Relaxed structures from a DFT study of S at the Σ17 (410)[001] symmetric tilt grain boundary in fcc Cu

They can include metastable forms and reference structures, such as a clean host or a free molecule. Learned potentials proposed many of the starting structures, and made any amorphous part.

A periodic cell (Cu161S), relaxed in r2SCAN with the first 27 atoms held:
162
Lattice="5.3635 -7.3714 0 5.3635 7.3714 0 0 0 23.923" pbc="T T T"
Cu 3.576 -4.219 0
Cu 7.151 -4.219 0
Cu 1.788 -2.368 0
Cu 5.363 -2.368 0
Cu 8.939 -2.368 0
Cu 3.576 -0.563 0
Cu 7.151 -0.563 0
Cu 5.363 3.152 0
Cu 5.363 6.808 0
Cu 5.363 -5.794 1.153
Cu 3.576 1.577 1.153
Cu 7.151 1.577 1.153
Cu 1.788 -0.205 1.53
Cu 5.363 -0.205 1.53
Cu 8.939 -0.205 1.53
Cu 3.576 -2.046 1.851
Cu 7.151 -2.046 1.851
Cu 5.363 5.325 1.851
Cu 3.576 -2.046 22.072
Cu 7.151 -2.046 22.072
Cu 5.363 5.325 22.072
Cu 1.788 -0.205 22.393
Cu 5.363 -0.205 22.393
Cu 8.939 -0.205 22.393
Cu 5.363 -5.794 22.77
Cu 3.576 1.577 22.77
Cu 7.151 1.577 22.77
Cu 5.364 -3.661 2.19
Cu 3.576 3.712 2.189
Cu 7.151 3.709 2.184
Cu 1.789 2.007 2.731
Cu 5.363 2.008 2.723
Cu 8.941 2.006 2.726
Cu 5.366 -7.179 3.199
Cu 3.576 0.192 3.198
Cu 7.153 0.195 3.193
Cu 1.79 -1.555 3.602
Cu 5.365 -1.552 3.607
Cu 8.945 -1.551 3.606
Cu 3.576 -3.252 4.015
Cu 7.155 -3.25 4.015
Cu 5.369 4.119 4.015
Cu 5.367 -4.968 4.426
Cu 3.578 2.402 4.424
Cu 7.156 2.4 4.416
Cu 1.794 0.649 4.883
Cu 5.365 0.651 4.882
Cu 8.946 0.651 4.883
Cu 3.575 -1.097 5.339
Cu 7.156 -1.084 5.319
Cu 5.378 6.274 5.34
Cu 5.361 -2.823 5.761
Cu 3.593 4.55 5.759
Cu 7.158 4.542 5.766
Cu 3.574 -4.556 6.162
Cu 7.159 -4.55 6.167
Cu 5.379 2.816 6.158
Cu 5.375 -6.282 6.601
Cu 3.581 1.09 6.6
Cu 7.156 1.096 6.597
Cu 5.364 -0.644 7.044
Cu 8.954 -0.644 7.043
Cu 1.8 -0.666 7.062
Cu 7.162 -2.382 7.438
Cu 3.575 -2.408 7.513
Cu 5.386 4.965 7.511
Cu 5.358 -4.127 7.881
Cu 3.601 3.249 7.878
Cu 7.158 3.238 7.917
Cu 1.799 1.519 8.316
Cu 8.953 1.548 8.337
Cu 5.363 1.552 8.34
Cu 7.16 -0.194 8.734
Cu 3.579 -0.199 8.768
Cu 5.382 7.17 8.767
Cu 5.374 -1.997 9.147
Cu 8.951 -1.992 9.144
Cu 1.8 -2.016 9.247
Cu 3.555 -3.721 9.732
Cu 5.402 3.652 9.735
Cu 5.379 -5.327 10.081
Cu 7.161 2.023 10.105
Cu 3.571 2.058 10.086
S 7.141 -3.784 10.227
Cu 5.375 0.201 10.412
Cu 8.95 0.198 10.414
Cu 1.799 0.132 10.465
Cu 3.658 -1.615 10.822
Cu 7.163 -1.606 10.798
Cu 5.306 5.757 10.822
Cu 7.163 4.211 11.874
Cu 5.358 -6.819 11.96
Cu 7.16 0.52 11.953
Cu 3.603 0.554 11.956
Cu 5.386 2.356 11.957
Cu 8.935 2.352 11.958
Cu 1.799 2.309 12.099
Cu 5.3 -3.163 12.309
Cu 3.66 4.209 12.304
Cu 3.524 -1.576 13.133
Cu 5.435 5.794 13.133
Cu 7.162 -1.579 13.152
Cu 1.798 0.207 13.507
Cu 5.373 0.181 13.505
Cu 8.948 0.181 13.506
Cu 5.352 -5.354 13.849
Cu 3.607 2.017 13.848
Cu 7.159 2.004 13.819
Cu 3.555 -3.726 14.181
Cu 7.161 -3.721 14.234
Cu 5.402 3.646 14.181
Cu 5.35 -2.017 14.715
Cu 8.971 -2.018 14.714
Cu 1.797 -2.001 14.756
Cu 3.583 -0.203 15.193
Cu 7.16 -0.207 15.197
Cu 5.373 7.169 15.192
Cu 1.798 1.536 15.604
Cu 5.378 1.529 15.595
Cu 8.94 1.531 15.596
Cu 5.361 -4.135 16.014
Cu 3.595 3.236 16.012
Cu 7.159 3.235 15.999
Cu 3.582 -2.415 16.428
Cu 7.159 -2.412 16.421
Cu 5.372 4.958 16.428
Cu 1.794 -0.653 16.887
Cu 5.369 -0.666 16.876
Cu 8.947 -0.664 16.876
Cu 5.366 -6.283 17.332
Cu 3.585 1.089 17.333
Cu 7.156 1.086 17.337
Cu 3.576 -4.559 17.756
Cu 7.156 -4.555 17.752
Cu 5.375 2.813 17.757
Cu 5.367 -2.836 18.163
Cu 3.58 4.536 18.162
Cu 7.158 4.539 18.161
Cu 3.58 -1.102 18.588
Cu 7.155 -1.105 18.587
Cu 5.369 6.269 18.587
Cu 1.79 0.648 19.044
Cu 5.367 0.644 19.041
Cu 8.942 0.643 19.04
Cu 5.365 -4.973 19.499
Cu 3.578 2.398 19.5
Cu 7.155 2.398 19.5
Cu 3.578 -3.255 19.907
Cu 7.153 -3.257 19.908
Cu 5.367 4.116 19.907
Cu 1.79 -1.555 20.32
Cu 5.365 -1.554 20.318
Cu 8.941 -1.555 20.317
Cu 5.364 -7.182 20.727
Cu 3.577 0.19 20.728
Cu 7.155 0.19 20.725
Cu 1.788 2.006 21.197
Cu 5.365 2.005 21.194
Cu 8.94 2.004 21.193
Cu 5.363 -3.661 21.735
Cu 3.577 3.71 21.735
Cu 7.152 3.71 21.733

A periodic cell (Cu161S), relaxed in r2SCAN with the first 27 atoms held:
162
Lattice="5.3635 -7.3714 0 5.3635 7.3714 0 0 0 23.923" pbc="T T T"
Cu 3.576 -4.219 0
Cu 7.151 -4.219 0
Cu 1.788 -2.368 0
Cu 5.363 -2.368 0
Cu 8.939 -2.368 0
Cu 3.576 -0.563 0
Cu 7.151 -0.563 0
Cu 5.363 3.152 0
Cu 5.363 6.808 0
Cu 5.363 -5.794 1.153
Cu 3.576 1.577 1.153
Cu 7.151 1.577 1.153
Cu 1.788 -0.205 1.53
Cu 5.363 -0.205 1.53
Cu 8.939 -0.205 1.53
Cu 3.576 -2.046 1.851
Cu 7.151 -2.046 1.851
Cu 5.363 5.325 1.851
Cu 3.576 -2.046 22.072
Cu 7.151 -2.046 22.072
Cu 5.363 5.325 22.072
Cu 1.788 -0.205 22.393
Cu 5.363 -0.205 22.393
Cu 8.939 -0.205 22.393
Cu 5.363 -5.794 22.77
Cu 3.576 1.577 22.77
Cu 7.151 1.577 22.77
Cu 5.364 -3.66 2.188
Cu 3.575 3.711 2.187
Cu 7.153 3.71 2.187
Cu 1.788 2.007 2.727
Cu 5.364 2.009 2.722
Cu 8.941 2.007 2.725
Cu 5.365 -7.18 3.198
Cu 3.576 0.19 3.195
Cu 7.154 0.189 3.195
Cu 1.79 -1.553 3.603
Cu 5.367 -1.554 3.602
Cu 8.942 -1.553 3.603
Cu 3.578 -3.253 4.013
Cu 7.155 -3.253 4.014
Cu 5.365 4.118 4.012
Cu 5.366 -4.968 4.424
Cu 3.578 2.402 4.418
Cu 7.155 2.401 4.419
Cu 1.793 0.65 4.879
Cu 5.367 0.651 4.869
Cu 8.942 0.651 4.88
Cu 3.58 -1.1 5.334
Cu 7.157 -1.098 5.333
Cu 5.369 6.273 5.336
Cu 5.371 -2.825 5.759
Cu 3.584 4.543 5.758
Cu 7.156 4.543 5.758
Cu 3.579 -4.547 6.167
Cu 7.161 -4.549 6.165
Cu 5.37 2.814 6.158
Cu 5.371 -6.273 6.586
Cu 3.589 1.093 6.59
Cu 7.152 1.095 6.589
Cu 1.799 -0.654 7.044
Cu 8.946 -0.652 7.042
Cu 5.373 -0.644 7.032
Cu 3.58 -2.4 7.495
Cu 7.168 -2.4 7.492
Cu 5.373 4.958 7.494
Cu 5.375 -4.117 7.909
Cu 3.6 3.241 7.905
Cu 7.144 3.242 7.907
Cu 1.808 1.539 8.316
Cu 5.371 1.546 8.346
Cu 8.939 1.541 8.315
Cu 3.591 -0.191 8.737
Cu 7.156 -0.188 8.735
Cu 5.375 7.163 8.716
Cu 1.787 -2.01 9.196
Cu 5.377 -1.987 9.169
Cu 8.962 -2.006 9.189
Cu 3.571 -3.718 9.68
Cu 7.178 -3.714 9.679
Cu 5.37 3.657 9.753
Cu 5.376 -5.37 10.032
Cu 3.581 2.048 10.107
Cu 7.163 2.047 10.106
Cu 1.791 0.215 10.407
Cu 5.375 0.182 10.43
Cu 8.958 0.218 10.404
Cu 3.553 -1.581 10.765
Cu 7.203 -1.576 10.763
Cu 5.371 5.811 10.782
Cu 7.089 4.208 11.832
Cu 5.374 -6.81 11.947
Cu 1.801 2.382 11.934
Cu 8.948 2.382 11.932
Cu 3.657 4.206 11.877
Cu 3.569 0.541 11.951
Cu 7.179 0.542 11.952
Cu 5.375 2.327 11.957
S 5.345 -3.297 12.708
Cu 3.535 -1.599 13.111
Cu 7.197 -1.598 13.11
Cu 5.382 5.778 13.102
Cu 1.796 0.188 13.495
Cu 5.371 0.214 13.488
Cu 8.949 0.184 13.495
Cu 3.585 2.027 13.808
Cu 7.161 2.021 13.812
Cu 5.372 -5.416 13.89
Cu 7.195 -3.737 14.246
Cu 5.374 3.644 14.155
Cu 3.544 -3.74 14.257
Cu 1.78 -2.013 14.73
Cu 8.965 -2.016 14.717
Cu 5.368 -1.973 14.771
Cu 3.581 -0.208 15.177
Cu 7.158 -0.212 15.177
Cu 5.372 7.157 15.181
Cu 1.808 1.52 15.607
Cu 5.369 1.53 15.583
Cu 8.935 1.518 15.608
Cu 3.594 3.231 15.997
Cu 7.146 3.229 15.999
Cu 5.373 -4.143 16.056
Cu 3.569 -2.412 16.437
Cu 7.172 -2.413 16.432
Cu 5.369 4.958 16.422
Cu 1.792 -0.661 16.884
Cu 5.369 -0.66 16.88
Cu 8.947 -0.662 16.881
Cu 5.371 -6.291 17.334
Cu 3.586 1.081 17.334
Cu 7.151 1.081 17.334
Cu 5.368 2.811 17.748
Cu 3.571 -4.559 17.76
Cu 7.169 -4.559 17.759
Cu 5.368 -2.829 18.167
Cu 3.586 4.535 18.164
Cu 7.148 4.534 18.164
Cu 3.575 -1.106 18.593
Cu 7.16 -1.104 18.592
Cu 5.367 6.268 18.587
Cu 1.792 0.646 19.042
Cu 5.366 0.641 19.044
Cu 8.943 0.646 19.042
Cu 5.366 -4.973 19.496
Cu 3.582 2.396 19.501
Cu 7.15 2.395 19.5
Cu 3.575 -3.258 19.907
Cu 7.153 -3.257 19.908
Cu 5.366 4.114 19.91
Cu 1.787 -1.555 20.319
Cu 5.364 -1.555 20.319
Cu 8.944 -1.556 20.318
Cu 5.364 -7.181 20.726
Cu 3.575 0.189 20.728
Cu 7.154 0.189 20.728
Cu 1.788 2.006 21.196
Cu 5.365 2.003 21.195
Cu 8.939 2.006 21.195
Cu 5.363 -3.662 21.735
Cu 3.576 3.71 21.732
Cu 7.152 3.71 21.735

A slab (Cu162S), relaxed in r2SCAN with the first 27 atoms held:
163
Lattice="5.3635 -7.3714 0 5.3635 7.3714 0 0 0 35.94" pbc="T T F"
Cu 3.577 -2.036 16.774
Cu 7.152 -2.036 16.774
Cu 5.364 5.335 16.774
Cu 1.789 -0.191 17.088
Cu 5.364 -0.191 17.088
Cu 8.94 -0.191 17.088
Cu 5.364 -5.777 17.466
Cu 3.577 1.594 17.466
Cu 7.152 1.594 17.466
Cu 3.577 -4.198 18.611
Cu 7.152 -4.198 18.611
Cu 1.789 -2.352 18.621
Cu 5.364 -2.352 18.621
Cu 8.94 -2.352 18.621
Cu 3.577 -0.542 18.62
Cu 7.152 -0.542 18.62
Cu 5.364 3.173 18.611
Cu 5.364 6.829 18.62
Cu 5.364 -5.769 19.77
Cu 3.577 1.602 19.77
Cu 7.152 1.602 19.77
Cu 1.789 -0.186 20.148
Cu 5.364 -0.186 20.148
Cu 8.94 -0.186 20.148
Cu 3.577 -2.028 20.471
Cu 7.152 -2.028 20.471
Cu 5.364 5.343 20.471
S 5.381 -1.02 6.098
Cu 3.669 0.682 6.434
Cu 7.086 0.683 6.436
Cu 5.375 -6.645 6.473
Cu 1.856 2.367 6.843
Cu 8.895 2.368 6.844
Cu 5.376 2.468 6.87
Cu 5.376 -3.261 7.13
Cu 3.592 4.115 7.262
Cu 7.159 4.116 7.262
Cu 7.176 -1.55 7.585
Cu 3.579 -1.547 7.588
Cu 5.375 5.858 7.618
Cu 1.811 0.192 8.023
Cu 8.94 0.192 8.024
Cu 5.376 0.232 8.161
Cu 5.374 -5.36 8.494
Cu 3.586 1.968 8.532
Cu 7.165 1.969 8.533
Cu 3.6 -3.65 8.938
Cu 7.149 -3.65 8.936
Cu 5.375 3.73 8.965
Cu 1.816 -1.919 9.345
Cu 8.935 -1.918 9.345
Cu 5.375 -1.945 9.407
Cu 3.569 -0.205 9.818
Cu 7.179 -0.205 9.82
Cu 5.376 7.19 9.79
Cu 1.791 1.533 10.247
Cu 8.958 1.533 10.247
Cu 5.373 1.537 10.26
Cu 5.374 -4.112 10.678
Cu 3.579 3.268 10.682
Cu 7.168 3.268 10.682
Cu 3.579 -2.374 11.112
Cu 7.168 -2.374 11.111
Cu 5.373 5.009 11.094
Cu 1.787 -0.64 11.544
Cu 5.372 -0.632 11.545
Cu 8.957 -0.64 11.544
Cu 5.371 -6.273 11.993
Cu 3.576 1.102 11.995
Cu 7.166 1.102 11.996
Cu 3.587 -4.539 12.424
Cu 7.154 -4.54 12.422
Cu 5.371 2.833 12.422
Cu 5.37 -2.811 12.84
Cu 3.584 4.557 12.838
Cu 7.154 4.56 12.84
Cu 3.58 -1.08 13.271
Cu 7.157 -1.08 13.272
Cu 5.368 6.288 13.274
Cu 1.79 0.662 13.717
Cu 5.368 0.665 13.714
Cu 8.946 0.661 13.717
Cu 5.367 -4.958 14.177
Cu 3.577 2.412 14.173
Cu 7.158 2.413 14.173
Cu 3.578 -3.24 14.591
Cu 7.154 -3.24 14.592
Cu 5.365 4.131 14.588
Cu 1.792 -1.539 15.007
Cu 5.366 -1.538 15.005
Cu 8.94 -1.539 15.007
Cu 5.366 -7.168 15.419
Cu 3.578 0.206 15.417
Cu 7.153 0.206 15.416
Cu 1.789 2.017 15.881
Cu 5.365 2.017 15.875
Cu 8.941 2.017 15.881
Cu 5.364 -3.647 16.422
Cu 3.579 3.722 16.419
Cu 7.152 3.723 16.421
Cu 5.364 -3.642 20.821
Cu 3.577 3.729 20.82
Cu 7.152 3.729 20.82
Cu 1.789 2.025 21.355
Cu 5.365 2.025 21.354
Cu 8.94 2.025 21.355
Cu 5.365 -7.158 21.819
Cu 3.577 0.212 21.818
Cu 7.153 0.212 21.818
Cu 1.789 -1.533 22.235
Cu 5.365 -1.533 22.234
Cu 8.94 -1.533 22.235
Cu 3.576 -3.234 22.648
Cu 7.153 -3.234 22.648
Cu 5.365 4.137 22.648
Cu 5.365 -4.951 23.062
Cu 3.578 2.42 23.062
Cu 7.153 2.42 23.063
Cu 1.791 0.672 23.513
Cu 5.366 0.673 23.513
Cu 8.942 0.672 23.513
Cu 3.58 -1.073 23.966
Cu 7.155 -1.073 23.966
Cu 5.368 6.299 23.967
Cu 5.369 -2.805 24.403
Cu 3.581 4.566 24.402
Cu 7.156 4.566 24.402
Cu 3.582 -4.526 24.815
Cu 7.158 -4.526 24.814
Cu 5.37 2.845 24.815
Cu 5.37 -6.253 25.241
Cu 3.582 1.117 25.242
Cu 7.158 1.117 25.242
Cu 1.795 -0.626 25.691
Cu 5.37 -0.625 25.69
Cu 8.946 -0.625 25.691
Cu 3.582 -2.362 26.14
Cu 7.159 -2.362 26.14
Cu 5.371 5.01 26.14
Cu 5.371 -4.08 26.572
Cu 3.583 3.291 26.572
Cu 7.159 3.291 26.573
Cu 1.794 1.573 26.98
Cu 5.37 1.573 26.98
Cu 8.945 1.573 26.98
Cu 3.582 -0.179 27.397
Cu 7.158 -0.179 27.396
Cu 5.37 7.193 27.395
Cu 1.795 -1.971 27.902
Cu 5.37 -1.971 27.902
Cu 8.945 -1.971 27.902
Cu 3.583 -3.68 28.322
Cu 7.158 -3.68 28.322
Cu 5.37 3.691 28.322
Cu 5.37 -5.404 28.677
Cu 3.582 1.967 28.678
Cu 7.157 1.967 28.678
Cu 1.795 0.254 29.067
Cu 5.37 0.254 29.067
Cu 8.946 0.254 29.067
Cu 3.582 -1.432 29.455
Cu 7.158 -1.432 29.455
Cu 5.37 5.939 29.455

A slab (Cu162S), relaxed in r2SCAN with the first 27 atoms held:
163
Lattice="5.3635 -7.3714 0 5.3635 7.3714 0 0 0 35.94" pbc="T T F"
Cu 3.577 -2.036 16.774
Cu 7.152 -2.036 16.774
Cu 5.364 5.335 16.774
Cu 1.789 -0.191 17.088
Cu 5.364 -0.191 17.088
Cu 8.94 -0.191 17.088
Cu 5.364 -5.777 17.466
Cu 3.577 1.594 17.466
Cu 7.152 1.594 17.466
Cu 3.577 -4.198 18.611
Cu 7.152 -4.198 18.611
Cu 1.789 -2.352 18.621
Cu 5.364 -2.352 18.621
Cu 8.94 -2.352 18.621
Cu 3.577 -0.542 18.62
Cu 7.152 -0.542 18.62
Cu 5.364 3.173 18.611
Cu 5.364 6.829 18.62
Cu 5.364 -5.769 19.77
Cu 3.577 1.602 19.77
Cu 7.152 1.602 19.77
Cu 1.789 -0.186 20.148
Cu 5.364 -0.186 20.148
Cu 8.94 -0.186 20.148
Cu 3.577 -2.028 20.471
Cu 7.152 -2.028 20.471
Cu 5.364 5.343 20.471
S 5.377 -4.694 5.453
Cu 5.377 -6.709 6.444
Cu 3.622 0.685 6.482
Cu 7.129 0.687 6.481
Cu 1.855 2.428 6.763
Cu 8.898 2.426 6.764
Cu 5.375 2.404 6.87
Cu 5.375 -3.188 7.17
Cu 3.616 4.144 7.274
Cu 7.133 4.144 7.274
Cu 3.572 -1.512 7.644
Cu 7.18 -1.512 7.644
Cu 5.375 5.877 7.64
Cu 1.801 0.199 8.046
Cu 8.949 0.2 8.047
Cu 5.376 0.18 8.061
Cu 3.566 1.981 8.511
Cu 7.184 1.981 8.51
Cu 5.374 -5.403 8.552
Cu 3.593 -3.658 8.93
Cu 7.156 -3.657 8.93
Cu 5.374 3.725 8.966
Cu 5.375 -1.946 9.341
Cu 1.804 -1.919 9.381
Cu 8.947 -1.919 9.381
Cu 3.59 -0.193 9.819
Cu 7.159 -0.194 9.819
Cu 5.374 7.18 9.806
Cu 1.804 1.537 10.247
Cu 5.374 1.534 10.237
Cu 8.944 1.537 10.246
Cu 5.374 -4.101 10.677
Cu 3.584 3.268 10.682
Cu 7.164 3.267 10.682
Cu 3.586 -2.374 11.11
Cu 7.16 -2.374 11.109
Cu 5.374 5.006 11.111
Cu 1.797 -0.634 11.545
Cu 5.372 -0.643 11.536
Cu 8.947 -0.634 11.545
Cu 5.371 -6.269 11.989
Cu 3.585 1.103 11.991
Cu 7.157 1.104 11.992
Cu 3.583 -4.541 12.422
Cu 7.158 -4.54 12.423
Cu 5.37 2.832 12.419
Cu 5.37 -2.814 12.841
Cu 3.581 4.559 12.844
Cu 7.157 4.559 12.843
Cu 3.581 -1.081 13.272
Cu 7.157 -1.081 13.273
Cu 5.369 6.291 13.276
Cu 1.792 0.663 13.717
Cu 5.368 0.663 13.709
Cu 8.944 0.663 13.717
Cu 5.367 -4.961 14.174
Cu 3.579 2.412 14.176
Cu 7.156 2.412 14.175
Cu 3.579 -3.241 14.591
Cu 7.153 -3.241 14.591
Cu 5.367 4.13 14.59
Cu 1.792 -1.538 15.008
Cu 5.366 -1.537 15.003
Cu 8.941 -1.539 15.008
Cu 5.366 -7.165 15.417
Cu 3.579 0.205 15.417
Cu 7.152 0.206 15.417
Cu 1.791 2.017 15.88
Cu 5.366 2.016 15.877
Cu 8.94 2.018 15.88
Cu 5.365 -3.648 16.42
Cu 3.577 3.723 16.421
Cu 7.152 3.724 16.422
Cu 5.365 -3.641 20.821
Cu 3.577 3.729 20.82
Cu 7.152 3.73 20.819
Cu 1.789 2.025 21.355
Cu 5.365 2.025 21.355
Cu 8.941 2.026 21.355
Cu 5.365 -7.159 21.819
Cu 3.577 0.213 21.819
Cu 7.153 0.213 21.819
Cu 1.789 -1.532 22.236
Cu 5.365 -1.532 22.236
Cu 8.941 -1.532 22.236
Cu 3.576 -3.233 22.648
Cu 7.153 -3.233 22.648
Cu 5.365 4.137 22.648
Cu 5.365 -4.95 23.063
Cu 3.578 2.421 23.063
Cu 7.153 2.421 23.063
Cu 1.791 0.673 23.514
Cu 5.367 0.673 23.514
Cu 8.942 0.673 23.513
Cu 3.58 -1.072 23.968
Cu 7.156 -1.072 23.967
Cu 5.368 6.299 23.967
Cu 5.369 -2.805 24.403
Cu 3.581 4.567 24.403
Cu 7.157 4.567 24.403
Cu 3.582 -4.525 24.816
Cu 7.158 -4.525 24.816
Cu 5.37 2.846 24.816
Cu 5.37 -6.253 25.242
Cu 3.582 1.119 25.243
Cu 7.158 1.119 25.243
Cu 1.794 -0.624 25.692
Cu 5.37 -0.624 25.692
Cu 8.946 -0.624 25.691
Cu 3.583 -2.36 26.141
Cu 7.159 -2.36 26.141
Cu 5.371 5.011 26.141
Cu 5.371 -4.079 26.574
Cu 3.583 3.293 26.573
Cu 7.159 3.293 26.573
Cu 1.794 1.575 26.98
Cu 5.37 1.575 26.98
Cu 8.946 1.575 26.981
Cu 3.582 -0.177 27.397
Cu 7.158 -0.177 27.397
Cu 5.37 7.194 27.398
Cu 1.794 -1.97 27.904
Cu 5.37 -1.97 27.904
Cu 8.945 -1.969 27.903
Cu 3.583 -3.678 28.323
Cu 7.159 -3.678 28.323
Cu 5.37 3.693 28.323
Cu 5.37 -5.402 28.68
Cu 3.582 1.969 28.678
Cu 7.158 1.969 28.679
Cu 1.794 0.255 29.068
Cu 5.371 0.255 29.068
Cu 8.946 0.256 29.069
Cu 3.582 -1.431 29.456
Cu 7.158 -1.431 29.457
Cu 5.369 5.941 29.456

A slab (Cu161S), relaxed in r2SCAN with the first 27 atoms held:
162
Lattice="5.3635 -7.3714 0 5.3635 7.3714 0 0 0 35.94" pbc="T T F"
Cu 3.577 -2.036 16.774
Cu 7.152 -2.036 16.774
Cu 5.364 5.335 16.774
Cu 1.789 -0.191 17.088
Cu 5.364 -0.191 17.088
Cu 8.94 -0.191 17.088
Cu 5.364 -5.777 17.466
Cu 3.577 1.594 17.466
Cu 7.152 1.594 17.466
Cu 3.577 -4.198 18.611
Cu 7.152 -4.198 18.611
Cu 1.789 -2.352 18.621
Cu 5.364 -2.352 18.621
Cu 8.94 -2.352 18.621
Cu 3.577 -0.542 18.62
Cu 7.152 -0.542 18.62
Cu 5.364 3.173 18.611
Cu 5.364 6.829 18.62
Cu 5.364 -5.769 19.77
Cu 3.577 1.602 19.77
Cu 7.152 1.602 19.77
Cu 1.789 -0.186 20.148
Cu 5.364 -0.186 20.148
Cu 8.94 -0.186 20.148
Cu 3.577 -2.028 20.471
Cu 7.152 -2.028 20.471
Cu 5.364 5.343 20.471
S 7.162 -2.92 5.874
Cu 5.366 -6.675 6.499
Cu 3.593 0.696 6.501
Cu 1.799 2.38 6.764
Cu 5.388 2.389 6.889
Cu 8.935 2.391 6.887
Cu 5.321 -3.211 7.171
Cu 3.64 4.162 7.171
Cu 7.161 4.124 7.28
Cu 7.162 -1.461 7.607
Cu 3.563 -1.496 7.659
Cu 5.397 5.877 7.659
Cu 1.797 0.23 8.054
Cu 5.384 0.212 8.067
Cu 8.941 0.213 8.066
Cu 5.377 -5.384 8.525
Cu 7.162 1.929 8.493
Cu 3.583 1.988 8.525
Cu 3.595 -3.642 8.928
Cu 5.364 3.731 8.927
Cu 7.162 -3.66 8.969
Cu 1.798 -1.906 9.391
Cu 5.374 -1.925 9.361
Cu 8.95 -1.924 9.363
Cu 3.588 -0.188 9.828
Cu 7.162 -0.21 9.776
Cu 5.373 7.183 9.828
Cu 1.798 1.542 10.246
Cu 5.38 1.54 10.254
Cu 8.941 1.538 10.253
Cu 5.365 -4.1 10.671
Cu 3.595 3.272 10.672
Cu 7.161 3.27 10.661
Cu 3.586 -2.37 11.112
Cu 7.16 -2.366 11.107
Cu 5.372 5.001 11.112
Cu 5.374 -0.635 11.547
Cu 8.944 -0.636 11.546
Cu 1.797 -0.626 11.554
Cu 5.368 -6.263 11.995
Cu 3.585 1.109 11.994
Cu 7.158 1.095 11.979
Cu 3.58 -4.536 12.42
Cu 7.158 -4.536 12.421
Cu 5.373 2.835 12.42
Cu 5.37 -2.814 12.841
Cu 3.581 4.558 12.841
Cu 7.156 4.561 12.838
Cu 3.582 -1.079 13.273
Cu 7.156 -1.082 13.274
Cu 5.367 6.294 13.274
Cu 1.792 0.666 13.722
Cu 5.369 0.664 13.719
Cu 8.941 0.664 13.72
Cu 5.366 -4.959 14.173
Cu 3.58 2.413 14.173
Cu 7.155 2.413 14.16
Cu 3.579 -3.239 14.591
Cu 7.154 -3.241 14.593
Cu 5.366 4.133 14.592
Cu 1.791 -1.538 15.006
Cu 5.366 -1.539 15.007
Cu 8.941 -1.539 15.007
Cu 5.365 -7.165 15.417
Cu 3.579 0.207 15.418
Cu 7.153 0.208 15.415
Cu 1.79 2.019 15.88
Cu 5.367 2.019 15.879
Cu 8.939 2.02 15.88
Cu 5.364 -3.648 16.422
Cu 3.578 3.722 16.421
Cu 7.153 3.722 16.415
Cu 5.364 -3.642 20.819
Cu 3.577 3.729 20.82
Cu 7.153 3.73 20.821
Cu 1.789 2.025 21.355
Cu 5.365 2.025 21.356
Cu 8.941 2.025 21.355
Cu 5.365 -7.158 21.82
Cu 3.577 0.213 21.82
Cu 7.153 0.213 21.818
Cu 1.789 -1.532 22.236
Cu 5.364 -1.532 22.236
Cu 8.941 -1.532 22.236
Cu 3.577 -3.234 22.649
Cu 7.152 -3.234 22.646
Cu 5.365 4.138 22.648
Cu 5.365 -4.95 23.064
Cu 3.578 2.422 23.063
Cu 7.154 2.421 23.064
Cu 1.791 0.674 23.514
Cu 5.367 0.673 23.514
Cu 8.942 0.673 23.515
Cu 3.58 -1.072 23.967
Cu 7.155 -1.072 23.967
Cu 5.368 6.299 23.967
Cu 5.369 -2.804 24.404
Cu 3.58 4.567 24.404
Cu 7.157 4.567 24.403
Cu 3.582 -4.525 24.816
Cu 7.158 -4.525 24.815
Cu 5.37 2.846 24.816
Cu 5.37 -6.253 25.243
Cu 3.582 1.119 25.242
Cu 7.158 1.119 25.244
Cu 1.795 -0.624 25.692
Cu 5.37 -0.624 25.692
Cu 8.946 -0.624 25.692
Cu 3.583 -2.36 26.141
Cu 7.158 -2.36 26.141
Cu 5.371 5.011 26.14
Cu 5.371 -4.079 26.573
Cu 3.583 3.293 26.573
Cu 7.159 3.292 26.573
Cu 1.794 1.575 26.98
Cu 5.37 1.574 26.981
Cu 8.946 1.574 26.981
Cu 3.582 -0.177 27.397
Cu 7.158 -0.177 27.397
Cu 5.37 7.194 27.397
Cu 1.794 -1.97 27.903
Cu 5.37 -1.97 27.903
Cu 8.946 -1.97 27.904
Cu 3.583 -3.679 28.323
Cu 7.158 -3.678 28.323
Cu 5.371 3.693 28.323
Cu 5.37 -5.403 28.68
Cu 3.582 1.969 28.679
Cu 7.158 1.968 28.679
Cu 1.795 0.255 29.068
Cu 5.371 0.255 29.068
Cu 8.946 0.255 29.068
Cu 3.583 -1.431 29.456
Cu 7.157 -1.431 29.456
Cu 5.37 5.941 29.456
